Relaxed structures from a DFT study of interstitial Al in LiAl (Fd-3m)

They can include metastable forms and reference structures, such as a clean host or a free molecule. Learned potentials proposed many of the starting structures, and made any amorphous part.

A periodic cell (54 Al and 54 Li atoms), relaxed in r2SCAN:
108
Lattice="0 9.5155 9.5155 9.5155 0 9.5155 9.5155 9.5155 0" pbc="T T T"
Al 0 0 0
Al 3.172 3.172 0
Al 6.344 6.344 0
Al 1.586 1.586 1.586
Al 4.758 4.758 1.586
Al 7.93 7.93 1.586
Al 3.172 0 3.172
Al 0 3.172 3.172
Li 3.172 3.172 3.172
Al 6.344 3.172 3.172
Al 3.172 6.344 3.172
Li 6.344 6.344 3.172
Al 9.515 6.344 3.172
Al 6.344 9.515 3.172
Li 9.515 9.515 3.172
Al 4.758 1.586 4.758
Al 1.586 4.758 4.758
Li 4.758 4.758 4.758
Al 7.93 4.758 4.758
Al 4.758 7.93 4.758
Li 7.93 7.93 4.758
Al 11.101 7.93 4.758
Al 7.93 11.101 4.758
Li 11.101 11.101 4.758
Al 6.344 0 6.344
Al 3.172 3.172 6.344
Li 6.344 3.172 6.344
Al 9.515 3.172 6.344
Al 0 6.344 6.344
Li 3.172 6.344 6.344
Al 6.344 6.344 6.344
Li 9.515 6.344 6.344
Al 12.687 6.344 6.344
Al 3.172 9.515 6.344
Li 6.344 9.515 6.344
Al 9.516 9.516 6.344
Li 12.687 9.516 6.344
Al 6.344 12.687 6.344
Li 9.516 12.687 6.344
Al 7.93 1.586 7.93
Al 4.758 4.758 7.93
Li 7.93 4.758 7.93
Al 11.101 4.758 7.93
Al 1.586 7.93 7.93
Li 4.758 7.93 7.93
Al 7.93 7.93 7.93
Li 11.101 7.93 7.93
Al 14.273 7.93 7.93
Al 4.758 11.101 7.93
Li 7.93 11.101 7.93
Al 11.101 11.101 7.93
Li 14.273 11.101 7.93
Al 7.93 14.273 7.93
Li 11.101 14.273 7.93
Al 6.344 3.172 9.515
Li 9.515 3.172 9.515
Al 3.172 6.344 9.515
Li 6.344 6.344 9.515
Al 9.515 6.344 9.515
Li 12.687 6.344 9.515
Li 3.172 9.515 9.515
Al 6.344 9.515 9.515
Li 9.515 9.515 9.515
Al 12.687 9.515 9.515
Li 15.859 9.515 9.515
Li 6.344 12.687 9.515
Al 9.515 12.687 9.515
Li 12.687 12.687 9.515
Li 9.516 15.859 9.515
Al 7.93 4.758 11.101
Li 11.101 4.758 11.101
Al 4.758 7.93 11.101
Li 7.93 7.93 11.101
Al 11.101 7.93 11.101
Li 14.273 7.93 11.101
Li 4.758 11.101 11.101
Al 7.93 11.101 11.101
Li 11.101 11.101 11.101
Al 14.273 11.101 11.101
Li 17.445 11.101 11.101
Li 7.93 14.273 11.101
Al 11.101 14.273 11.101
Li 14.273 14.273 11.101
Li 11.101 17.445 11.101
Al 6.344 6.344 12.687
Li 9.515 6.344 12.687
Li 6.344 9.515 12.687
Al 9.515 9.515 12.687
Li 12.687 9.515 12.687
Li 9.515 12.687 12.687
Al 12.687 12.687 12.687
Li 15.859 12.687 12.687
Li 12.687 15.859 12.687
Al 7.93 7.93 14.273
Li 11.101 7.93 14.273
Li 7.93 11.101 14.273
Al 11.101 11.101 14.273
Li 14.273 11.101 14.273
Li 11.101 14.273 14.273
Al 14.273 14.273 14.273
Li 17.445 14.273 14.273
Li 14.273 17.445 14.273
Li 9.516 9.515 15.859
Li 12.687 12.687 15.859
Li 15.859 15.859 15.859
Li 11.101 11.101 17.445
Li 14.273 14.273 17.445
Li 17.445 17.445 17.445

A periodic cell (55 Al and 54 Li atoms), relaxed in r2SCAN:
109
Lattice="0 9.5155 9.5155 9.5155 0 9.5155 9.5155 9.5155 0" pbc="T T T"
Al 4.746 4.77 1.501
Al 1.605 1.591 1.588
Al 7.925 7.912 1.588
Li 9.517 9.514 3.133
Li 3.263 3.245 3.215
Li 6.271 6.253 3.215
Al 6.151 3.365 3.379
Al 1.593 4.769 4.627
Al 4.747 7.924 4.628
Li 7.966 7.924 4.692
Li 11.108 11.066 4.691
Al 4.711 1.543 4.787
Al 7.974 4.805 4.788
Al 11.104 7.928 4.753
Al 7.932 11.1 4.755
Al 4.416 5.1 5.054
Li 6.276 3.241 6.256
Li 6.307 9.454 6.263
Al 9.516 9.516 6.336
Li 9.578 12.725 6.263
Al 6.426 6.425 6.371
Li 9.513 6.394 6.381
Al 12.682 6.35 6.371
Li 12.638 9.519 6.382
Al 3.252 9.569 6.353
Al 12.607 12.606 6.371
Al 9.463 15.779 6.353
Li 2.399 5.599 6.822
Li 3.916 7.117 6.823
Al 4.742 4.775 7.842
Li 7.934 11.099 7.84
Al 7.914 1.603 7.899
Li 7.949 4.732 7.895
Al 11.099 4.749 7.927
Al 1.573 7.943 7.869
Al 14.283 7.932 7.927
Li 14.3 11.083 7.895
Al 7.948 7.997 7.986
Li 11.06 7.972 7.977
Al 4.819 11.1 7.953
Al 11.035 11.085 7.986
Al 7.932 14.213 7.953
Li 5.088 8.223 8.296
Li 10.808 13.945 8.296
Al 3.176 6.341 9.433
Al 6.318 3.199 9.492
Li 9.518 3.156 9.502
Li 6.36 6.273 9.489
Al 9.505 6.344 9.512
Li 12.671 6.361 9.497
Li 3.152 9.544 9.517
Al 12.688 9.527 9.512
Li 15.876 9.514 9.502
Al 3.186 12.665 9.492
Li 6.377 12.655 9.544
Li 12.759 12.672 9.489
Al 6.367 15.846 9.492
Li 9.488 15.88 9.517
Li 9.448 9.584 9.614
Al 6.469 9.665 9.679
Al 9.367 12.563 9.679
Li 11.104 4.73 11.07
Al 7.931 4.756 11.094
Al 4.772 7.923 11.08
Li 7.945 7.912 11.128
Li 14.302 7.928 11.07
Al 11.082 7.95 11.067
Li 11.12 11.087 11.128
Al 14.276 11.101 11.094
Li 17.439 11.108 11.066
Al 11.109 14.26 11.08
Li 14.257 14.291 11.11
Li 11.116 17.432 11.075
Li 4.782 11.173 11.2
Li 7.859 14.25 11.2
Al 7.881 11.151 11.338
Al 12.683 6.349 12.53
Al 9.504 3.159 12.664
Li 9.534 6.378 12.668
Li 6.316 9.45 12.745
Li 12.654 9.498 12.668
Al 15.873 9.528 12.664
Li 9.582 12.716 12.745
Al 12.685 12.702 12.68
Li 15.861 12.686 12.663
Al 9.549 15.845 12.671
Li 12.681 15.866 12.684
Al 15.846 15.862 12.68
Al 12.702 18.998 12.671
Al 9.553 9.478 12.773
Li 14.285 11.138 14.225
Li 7.865 11.167 14.238
Li 17.409 14.262 14.225
Al 7.928 7.883 14.295
Al 11.148 11.104 14.295
Li 11.123 14.293 14.308
Al 14.271 14.277 14.274
Li 14.254 17.425 14.308
Li 11.293 7.739 14.436
Al 6.344 9.501 15.84
Li 9.499 9.533 15.799
Al 9.531 12.688 15.84
Li 12.723 12.673 15.889
Al 15.86 12.687 15.855
Li 15.875 15.824 15.889
Li 11.092 11.098 17.418
Li 17.449 17.455 17.417
Li 14.29 14.257 17.467
Al 9.52 9.512 19.015

A periodic cell (55 Al and 54 Li atoms), relaxed in r2SCAN:
109
Lattice="0 9.5155 9.5155 9.5155 0 9.5155 9.5155 9.5155 0" pbc="T T T"
Al 6.34 6.346 0.006
Al 1.615 1.57 1.568
Al 4.742 4.766 1.565
Al 7.936 7.941 1.569
Li 6.381 6.348 3.1
Li 9.514 9.53 3.138
Al 6.281 3.246 3.243
Al 3.12 6.248 3.177
Al 6.303 9.479 3.177
Li 3.272 3.253 3.251
Al 1.343 4.56 4.558
Al 4.709 7.821 4.708
Li 7.973 7.944 4.716
Li 11.071 11.108 4.7
Al 4.743 1.568 4.764
Al 7.895 4.801 4.798
Al 11.087 7.922 4.753
Al 7.895 11.064 4.761
Al 4.856 4.93 4.928
Li 2.643 5.95 5.949
Al 3.12 3.179 6.246
Al 6.34 0.009 6.344
Li 6.382 3.103 6.346
Li 6.286 9.445 6.258
Al 9.524 9.528 6.346
Li 12.653 9.508 6.323
Al 6.344 12.689 6.349
Li 9.485 6.381 6.378
Al 12.692 6.355 6.353
Al 3.261 9.517 6.392
Li 9.491 12.669 6.39
Al 6.455 6.457 6.454
Li 4.014 7.089 7.087
Al 4.709 4.71 7.818
Al 1.582 7.85 7.848
Al 7.936 1.572 7.939
Li 7.974 4.719 7.941
Al 11.087 4.755 7.919
Al 14.263 7.923 7.921
Li 7.924 11.092 7.891
Al 11.107 11.11 7.926
Li 14.207 11.123 7.873
Al 7.918 14.274 7.933
Al 7.966 8.02 8.018
Li 11.079 7.954 7.951
Al 4.817 11.119 7.978
Li 11.136 14.29 7.997
Li 5.16 8.355 8.352
Li 6.286 6.261 9.443
Li 9.514 3.141 9.528
Al 6.303 3.18 9.476
Al 9.524 6.348 9.525
Li 12.653 6.326 9.505
Al 3.261 6.395 9.514
Al 0.029 9.477 9.475
Li 3.107 9.48 9.478
Al 12.682 9.52 9.517
Li 15.804 9.481 9.479
Al 9.538 12.709 9.511
Li 12.704 12.68 9.523
Li 9.493 15.859 9.522
Li 9.53 9.583 9.581
Li 6.38 12.698 9.558
Al 6.522 9.728 9.726
Li 17.367 11.013 11.01
Li 11.071 4.702 11.106
Al 7.895 4.764 11.062
Li 7.924 7.893 11.09
Al 11.108 7.928 11.108
Li 14.207 7.874 11.121
Al 4.817 7.981 11.117
Li 4.701 11.146 11.143
Li 11.099 11.123 11.121
Al 14.271 11.096 11.093
Li 7.935 14.243 11.127
Al 11.141 14.307 11.083
Li 14.276 14.26 11.137
Li 11.098 17.426 11.107
Al 8.027 11.23 11.227
Al 18.901 12.569 12.567
Al 6.344 6.352 12.686
Li 9.491 6.392 12.667
Al 9.538 9.514 12.707
Li 12.704 9.526 12.677
Li 6.38 9.561 12.695
Al 12.682 12.691 12.688
Li 15.87 12.658 12.655
Al 9.52 15.844 12.687
Li 12.722 15.899 12.683
Al 12.691 19.013 12.692
Li 9.59 12.778 12.775
Li 7.935 11.13 14.241
Li 17.419 14.219 14.216
Al 7.918 7.935 14.272
Li 11.137 7.999 14.288
Al 11.141 11.085 14.305
Li 14.277 11.14 14.258
Li 11.149 14.315 14.312
Al 14.275 14.269 14.267
Li 14.294 17.46 14.274
Al 9.52 12.69 15.842
Li 15.868 15.845 15.842
Al 18.978 15.8 15.797
Li 9.493 9.525 15.856
Li 12.722 12.685 15.896
Li 11.097 11.11 17.423
Li 17.441 17.418 17.416
Li 14.294 14.277 17.458
Al 12.69 12.694 19.01

A periodic cell (55 Al and 54 Li atoms), relaxed in r2SCAN:
109
Lattice="0 9.5155 9.5155 9.5155 0 9.5155 9.5155 9.5155 0" pbc="T T T"
Al 3.208 3.209 0.01
Al 8.15 8.15 1.364
Al 4.828 4.829 1.543
Al 1.61 1.61 1.591
Li 6.805 6.807 2.709
Li 3.204 3.205 3.037
Li 9.507 9.508 3.228
Al 12.69 9.512 3.177
Al 9.511 12.69 3.177
Al 6.224 3.168 3.29
Al 3.168 6.224 3.29
Li 5.632 5.633 3.881
Al 7.971 4.829 4.685
Al 4.829 7.972 4.685
Li 11.078 11.079 4.705
Al 4.67 1.571 4.843
Al 1.571 4.671 4.843
Al 11.105 7.93 4.755
Al 7.929 11.106 4.755
Li 7.851 7.851 4.853
Al 4.32 4.321 5.193
Li 6.476 3.205 6.309
Al 9.504 3.209 6.306
Al 6.224 6.224 6.345
Li 3.205 6.477 6.309
Al 3.208 9.504 6.306
Al 9.47 9.471 6.336
Al 15.852 9.512 6.339
Al 12.677 6.341 6.352
Li 9.551 6.35 6.364
Li 12.624 9.5 6.405
Li 6.349 9.552 6.364
Li 9.499 12.625 6.405
Al 6.34 12.678 6.352
Al 12.415 12.415 6.615
Al 7.922 1.611 7.904
Al 4.67 4.671 7.943
Li 7.939 4.784 7.938
Al 11.104 4.752 7.925
Al 1.61 7.923 7.904
Li 4.783 7.939 7.938
Al 7.877 7.878 7.911
Al 14.274 7.93 7.924
Al 4.751 11.105 7.925
Al 7.929 14.275 7.924
Li 11.067 7.941 7.962
Li 7.94 11.068 7.962
Li 14.324 11.078 7.952
Li 11.078 14.325 7.952
Al 10.941 10.942 8.088
Li 9.535 3.176 9.494
Li 6.286 6.287 9.495
Al 9.505 6.349 9.524
Li 12.665 6.35 9.478
Li 3.176 9.536 9.494
Al 6.348 9.505 9.524
Li 15.802 9.508 9.522
Li 12.624 12.625 9.53
Li 6.349 12.666 9.478
Al 15.852 12.691 9.518
Li 9.507 15.803 9.522
Al 12.69 15.853 9.518
Li 9.405 9.405 9.624
Al 12.693 9.471 9.559
Al 9.47 12.694 9.559
Li 17.501 11.113 11.043
Li 11.112 17.502 11.044
Al 7.93 4.76 11.099
Li 11.091 4.784 11.09
Al 4.759 7.931 11.099
Li 7.879 7.88 11.15
Li 4.783 11.091 11.09
Li 11.067 11.068 11.089
Al 14.274 11.106 11.1
Li 14.247 14.248 11.112
Al 11.105 14.275 11.1
Al 11.118 7.878 11.152
Li 14.176 7.851 11.179
Al 7.877 11.119 11.152
Li 7.85 14.177 11.179
Al 15.925 9.541 12.619
Al 9.54 15.926 12.619
Li 9.535 6.287 12.743
Li 6.286 9.536 12.743
Al 9.505 9.505 12.681
Li 12.666 9.552 12.68
Li 9.551 12.666 12.68
Al 12.677 12.678 12.689
Li 15.879 12.676 12.666
Al 15.848 15.849 12.696
Li 12.675 15.88 12.666
Li 11.091 7.939 14.246
Li 7.939 11.091 14.246
Li 14.31 11.09 14.234
Li 11.089 14.311 14.234
Al 7.93 7.931 14.27
Al 11.104 11.105 14.278
Li 17.432 14.248 14.297
Al 14.28 14.281 14.265
Li 14.247 17.433 14.297
Li 12.725 12.726 15.82
Li 9.535 9.536 15.853
Li 15.879 15.88 15.87
Al 19.027 15.853 15.855
Li 11.188 11.189 17.356
Li 17.501 17.502 17.432
Li 14.31 14.311 17.456
Al 9.645 9.646 18.899
Al 15.925 15.926 19.004

A periodic cell (55 Al and 54 Li atoms), relaxed in r2SCAN:
109
Lattice="0 9.5155 9.5155 9.5155 0 9.5155 9.5155 9.5155 0" pbc="T T T"
Al 1.372 1.585 1.563
Al 4.661 4.838 1.598
Al 7.933 7.935 1.577
Al 3.741 2.378 2.149
Al 6.255 3.201 3.136
Li 6.355 6.368 3.112
Al 3.171 6.417 3.248
Al 6.345 9.505 3.174
Li 9.515 9.519 3.221
Li 3.588 3.922 3.919
Li 11.342 11.356 4.448
Al 4.724 1.554 4.666
Al 11.13 7.918 4.718
Li 7.966 7.958 4.743
Al 7.906 11.107 4.748
Al 1.445 4.778 4.793
Al 7.926 4.761 4.754
Al 4.801 7.932 4.797
Li 5.126 5.045 5.008
Li 6.31 3.107 6.331
Li 3.124 6.301 6.322
Al 12.682 6.339 6.344
Li 9.525 6.361 6.309
Al 9.602 9.594 6.278
Li 12.652 9.565 6.296
Li 9.514 12.641 6.349
Al 3.215 3.208 6.38
Li 6.389 9.503 6.364
Al 6.478 6.471 6.456
Al 9.531 15.807 6.483
Al 4.751 11.085 7.803
Al 7.918 1.589 7.92
Li 7.953 4.748 7.924
Al 4.801 4.785 7.923
Al 11.073 4.774 7.88
Li 11.086 7.946 7.907
Al 14.254 7.94 7.921
Li 4.658 7.956 7.93
Al 8.07 7.981 7.944
Li 7.935 11.147 7.929
Al 11.142 11.136 7.939
Al 1.642 7.96 7.987
Li 14.27 11.068 7.951
Al 7.865 14.194 8.016
Li 11.113 14.227 7.992
Li 6.393 6.375 9.446
Al 6.378 9.495 9.373
Al 6.337 3.174 9.503
Li 9.502 3.241 9.489
Al 3.206 6.323 9.529
Li 12.623 6.341 9.49
Al 15.822 6.356 9.542
Al 12.675 9.521 9.523
Li 15.859 9.502 9.511
Al 18.985 9.5 9.485
Li 9.58 9.561 9.525
Li 12.738 12.703 9.532
Li 9.494 15.841 9.499
Al 9.575 6.313 9.57
Al 9.527 12.652 9.555
Li 3.389 9.783 9.747
Li 6.031 12.428 9.756
Li 7.91 7.971 11.05
Li 11.078 17.446 11.035
Al 7.889 4.764 11.089
Al 4.835 7.855 11.099
Al 11.117 7.949 11.134
Li 14.237 7.945 11.094
Al 7.967 11.064 11.142
Al 14.277 11.092 11.112
Li 17.425 11.098 11.087
Li 7.883 14.223 11.063
Al 11.11 14.267 11.088
Li 14.332 14.304 11.109
Li 11.119 11.085 11.15
Li 11.336 4.489 11.317
Li 5.505 10.348 11.519
Li 9.518 6.317 12.586
Al 3.184 9.435 12.587
Li 12.682 15.844 12.649
Al 9.51 9.487 12.729
Li 12.696 9.483 12.745
Li 9.538 12.72 12.681
Al 12.7 12.696 12.689
Li 15.868 12.7 12.702
Al 18.907 12.703 12.679
Al 9.508 15.848 12.666
Al 15.901 15.856 12.728
Li 6.602 9.229 13.053
Li 7.919 11.167 14.239
Li 11.033 7.896 14.321
Al 11.09 11.098 14.265
Li 14.29 11.088 14.281
Li 11.099 14.287 14.271
Al 14.277 14.284 14.272
Li 17.467 14.286 14.317
Li 14.217 17.422 14.28
Al 8.044 7.8 14.406
Al 12.677 9.508 15.816
Al 9.507 12.684 15.846
Li 12.675 12.691 15.835
Al 15.851 12.681 15.834
Al 6.342 9.512 15.854
Li 9.511 9.524 15.881
Li 15.847 15.83 15.895
Li 11.078 11.032 17.428
Li 14.325 14.269 17.443
Li 17.413 17.428 17.454
Al 12.666 12.689 18.813

A periodic cell (55 Al and 54 Li atoms), relaxed in r2SCAN:
109
Lattice="0 9.5155 9.5155 9.5155 0 9.5155 9.5155 9.5155 0" pbc="T T T"
Al 8.096 8.113 1.418
Al 4.855 4.809 1.496
Al 1.659 1.693 1.658
Li 6.697 6.814 2.818
Al 3.166 6.248 3.2
Al 6.348 9.51 3.167
Li 9.527 9.556 3.193
Li 3.419 3.39 3.414
Al 5.503 5.132 4.011
Al 8.018 4.809 4.66
Al 4.777 7.819 4.738
Li 11.112 11.096 4.71
Al 4.76 1.448 4.754
Al 1.494 4.771 4.83
Li 7.93 7.902 4.829
Al 11.086 7.923 4.758
Al 7.903 11.093 4.76
Li 3.884 5.245 5.63
Li 6.101 3.39 6.096
Al 6.314 6.248 6.348
Al 12.683 6.343 6.346
Li 6.311 9.501 6.323
Al 9.504 9.503 6.346
Li 9.525 6.321 6.365
Li 12.677 9.496 6.353
Al 12.675 12.527 6.354
Li 9.489 12.629 6.361
Li 2.873 6.805 6.642
Al 7.856 1.693 7.855
Li 7.903 4.715 7.915
Al 11.106 4.745 7.923
Li 4.82 7.915 7.944
Al 7.898 7.895 7.917
Li 11.102 7.917 7.927
Al 14.271 7.923 7.944
Al 4.753 11.103 7.913
Li 7.932 11.074 7.933
Al 11.081 11.064 7.949
Li 14.319 11.096 7.918
Li 11.167 14.222 7.862
Al 7.926 14.273 7.922
Al 4.684 4.771 8.02
Al 1.444 8.092 8.07
Al 9.527 0.244 9.503
Li 9.517 3.17 9.513
Li 6.358 6.326 9.547
Al 9.516 6.322 9.514
Li 12.665 6.321 9.505
Al 6.339 9.512 9.507
Li 9.531 9.454 9.499
Al 12.684 9.503 9.525
Li 3.177 9.559 9.516
Li 15.837 9.556 9.503
Li 6.358 12.628 9.5
Li 12.668 12.629 9.541
Al 9.521 12.701 9.509
Al 15.816 12.709 9.538
Li 9.513 15.754 9.516
Al 12.63 15.911 9.523
Li 11.06 17.529 11.049
Al 7.924 4.744 11.106
Li 11.114 4.715 11.126
Al 4.748 7.933 11.087
Li 7.94 7.932 11.09
Al 11.113 7.894 11.131
Li 14.2 7.902 11.1
Al 7.978 11.048 11.052
Li 4.679 11.074 11.098
Li 11.097 11.074 11.098
Al 14.27 11.093 11.127
Li 17.408 11.161 11.137
Al 11.108 14.273 11.103
Li 14.224 14.306 11.088
Li 7.846 14.222 11.184
Al 6.382 12.434 12.647
Al 9.54 15.918 12.619
Al 6.349 6.349 12.681
Li 9.483 6.326 12.672
Li 6.361 9.488 12.669
Al 9.523 9.512 12.691
Li 12.707 9.501 12.719
Li 9.53 12.628 12.672
Al 12.687 12.692 12.687
Li 15.844 12.723 12.701
Al 19.007 12.709 12.729
Li 12.659 15.903 12.659
Al 12.68 18.992 12.691
Li 11.086 7.915 14.21
Li 11.091 14.307 14.224
Al 7.943 7.933 14.282
Al 11.117 11.103 14.276
Li 14.276 11.118 14.269
Al 14.274 14.302 14.272
Li 17.457 14.306 14.322
Li 14.271 17.439 14.274
Li 7.932 11.074 14.35
Al 9.526 12.725 15.813
Li 12.705 12.724 15.84
Al 12.691 9.523 15.854
Li 9.514 9.559 15.853
Al 15.858 12.692 15.858
Li 15.886 15.903 15.886
Al 19.022 15.911 15.915
Al 15.854 18.992 15.865
Li 11.146 11.178 17.399
Li 14.321 14.307 17.454
Li 17.496 17.529 17.485
Al 12.732 12.725 19.019
Al 15.926 15.918 19.006

A periodic cell (55 Al and 54 Li atoms), relaxed in r2SCAN:
109
Lattice="0 9.5155 9.5155 9.5155 0 9.5155 9.5155 9.5155 0" pbc="T T T"
Al 6.355 6.348 0.012
Al 7.965 7.942 1.535
Al 4.783 4.748 1.624
Al 10.592 10.22 2.465
Li 2.908 2.868 2.871
Li 6.331 6.376 3.142
Al 0.067 3.173 3.176
Al 9.448 6.333 3.237
Al 6.345 9.503 3.182
Li 8.911 8.99 3.695
Li 4.631 4.629 4.632
Al 1.635 4.73 4.734
Al 4.689 7.972 4.713
Al 11.115 7.991 4.694
Al 7.965 11.149 4.743
Al 4.783 1.621 4.751
Al 7.86 4.792 4.795
Li 11.059 11.02 4.917
Li 7.704 7.641 5.043
Al 9.448 3.235 6.336
Al 0.019 6.341 6.344
Li 3.167 6.341 6.344
Al 6.044 6.341 6.344
Li 9.666 6.341 6.344
Al 12.629 6.341 6.343
Li 6.331 9.543 6.309
Li 12.742 9.484 6.322
Al 6.355 12.673 6.337
Al 6.355 0.009 6.35
Li 6.332 3.139 6.379
Al 9.448 9.447 6.352
Li 9.529 12.716 6.36
Al 12.675 12.655 6.358
Li 7.704 5.04 7.645
Al 7.966 1.533 7.944
Al 7.859 7.89 7.893
Al 14.278 7.913 7.916
Al 4.783 11.061 7.937
Li 7.929 11.112 7.92
Al 11.078 11.061 7.921
Li 14.265 11.087 7.941
Al 7.936 14.274 7.926
Li 11.126 14.27 7.93
Al 4.69 4.71 7.975
Al 11.116 4.692 7.993
Li 11.133 7.949 7.951
Al 1.635 7.951 7.955
Li 4.631 8.052 8.056
Li 8.912 3.691 8.993
Al 9.448 6.349 9.45
Al 3.375 12.762 9.439
Al 6.346 3.179 9.506
Li 6.331 6.306 9.546
Li 12.742 6.319 9.487
Al 0.067 9.509 9.512
Al 6.382 9.498 9.501
Li 9.463 9.48 9.483
Al 12.684 9.517 9.52
Li 15.867 9.513 9.516
Li 6.351 12.713 9.487
Al 9.517 12.69 9.511
Li 12.646 12.658 9.543
Li 9.529 15.84 9.485
Al 12.675 15.842 9.545
Li 2.908 9.814 9.816
Al 10.593 2.461 10.224
Li 11.059 4.914 11.022
Al 4.783 7.934 11.064
Li 7.93 7.918 11.114
Al 11.078 7.918 11.064
Li 14.264 7.938 11.089
Li 4.909 11.099 11.101
Al 7.938 11.099 11.101
Li 11.059 11.099 11.101
Al 14.281 11.099 11.101
Li 17.51 11.099 11.102
Li 7.929 14.28 11.089
Al 11.078 14.28 11.14
Li 14.265 14.259 11.114
Al 7.966 4.74 11.152
Li 11.059 17.283 11.18
Al 6.355 6.334 12.675
Li 9.529 6.357 12.718
Al 12.675 6.355 12.658
Li 6.351 9.485 12.715
Al 9.517 9.508 12.692
Li 12.646 9.54 12.66
Al 6.382 12.699 12.702
Li 9.463 12.717 12.72
Al 12.684 12.68 12.683
Li 15.867 12.684 12.687
Li 12.742 15.879 12.716
Al 3.376 9.437 12.764
Li 17.488 14.23 14.233
Al 7.936 7.924 14.277
Li 11.126 7.927 14.273
Li 7.929 11.086 14.283
Al 11.078 11.137 14.282
Li 14.265 11.111 14.262
Li 11.133 14.249 14.252
Al 14.278 14.284 14.287
Li 14.333 17.366 14.349
Li 9.529 9.482 15.843
Al 12.675 9.542 15.846
Li 12.742 12.713 15.881
Li 15.939 15.857 15.859
Li 11.059 11.178 17.286
Li 14.333 14.348 17.368
Li 17.488 17.483 17.486

A periodic cell (55 Al and 54 Li atoms), relaxed in r2SCAN:
109
Lattice="0 9.5155 9.5155 9.5155 0 9.5155 9.5155 9.5155 0" pbc="T T T"
Al 1.855 1.868 1.304
Al 4.8 4.812 1.583
Al 8.046 8.058 1.573
Al 9.95 9.962 2.726
Li 6.42 6.432 3.066
Li 3.193 3.205 3.213
Al 6.341 3.178 3.163
Al 9.442 6.312 3.233
Al 6.299 9.454 3.233
Li 8.638 8.651 4.037
Al 11.102 8.058 4.629
Al 8.046 11.115 4.629
Al 4.759 1.593 4.741
Al 1.581 4.771 4.741
Li 4.763 4.775 4.691
Al 7.861 4.742 4.814
Al 4.73 7.873 4.814
Li 11.066 11.078 4.881
Li 7.468 7.479 5.209
Al 6.34 0.008 6.335
Al 9.512 3.178 6.334
Li 9.609 6.432 6.256
Al 12.668 6.406 6.282
Li 12.695 9.499 6.343
Li 6.42 9.621 6.255
Li 9.487 12.708 6.344
Al 12.661 12.673 6.327
Li 6.285 3.17 6.39
Li 3.158 6.297 6.39
Al 9.442 9.454 6.376
Al 6.122 6.134 6.553
Al 7.934 1.593 7.916
Li 7.984 4.775 7.912
Al 11.092 4.812 7.875
Al 1.581 7.946 7.916
Al 7.861 7.873 7.945
Al 14.281 7.935 7.91
Li 4.763 7.996 7.912
Al 4.8 11.105 7.875
Al 11.063 11.075 7.909
Li 14.251 11.107 7.939
Al 7.923 14.293 7.91
Li 11.095 14.264 7.94
Al 4.626 4.638 8.049
Li 11.12 7.933 7.956
Li 7.921 11.133 7.955
Li 9.461 3.205 9.482
Li 6.285 6.297 9.517
Li 12.719 6.343 9.472
Al 9.512 6.353 9.51
Al 15.909 6.406 9.523
Li 3.193 9.474 9.482
Al 6.341 9.524 9.509
Li 9.476 9.488 9.494
Al 12.682 9.532 9.509
Li 15.847 9.5 9.496
Li 6.331 12.731 9.472
Al 9.519 12.694 9.509
Al 15.863 12.673 9.53
Li 9.487 15.86 9.495
Al 12.661 15.876 9.53
Li 12.598 12.611 9.592
Li 11.162 4.784 11.029
Li 4.771 11.174 11.029
Al 7.934 4.771 11.095
Al 4.759 7.946 11.095
Li 7.907 7.919 11.08
Al 11.109 7.943 11.082
Li 14.235 7.933 11.07
Al 7.93 11.121 11.082
Li 11.061 11.073 11.129
Al 14.282 11.075 11.128
Li 17.31 11.078 11.125
Li 7.921 14.247 11.07
Al 11.062 14.295 11.128
Li 14.251 14.264 11.096
Li 11.066 17.322 11.125
Al 9.6 3.196 12.591
Al 3.184 9.612 12.591
Al 6.341 6.353 12.68
Li 9.539 6.366 12.652
Al 12.681 6.353 12.679
Al 9.506 9.519 12.684
Li 12.697 9.488 12.715
Li 6.354 9.551 12.652
Li 9.476 12.709 12.715
Al 12.682 12.694 12.671
Li 15.847 12.707 12.704
Li 12.695 15.86 12.704
Li 17.5 14.264 14.206
Li 14.251 17.512 14.207
Li 11.111 7.919 14.284
Al 7.938 7.95 14.253
Li 7.907 11.123 14.284
Al 11.109 11.121 14.26
Li 14.235 11.133 14.27
Li 11.12 14.247 14.27
Al 14.281 14.293 14.268
Al 12.681 9.524 15.85
Li 9.539 9.551 15.837
Al 15.909 12.68 15.797
Li 15.907 15.919 15.8
Al 9.511 6.353 15.85
Li 12.718 12.731 15.86
Li 14.381 14.393 17.325
Li 11.162 11.174 17.419
Li 17.5 17.512 17.455
Al 12.845 12.857 18.861
Al 9.6 9.612 19.007
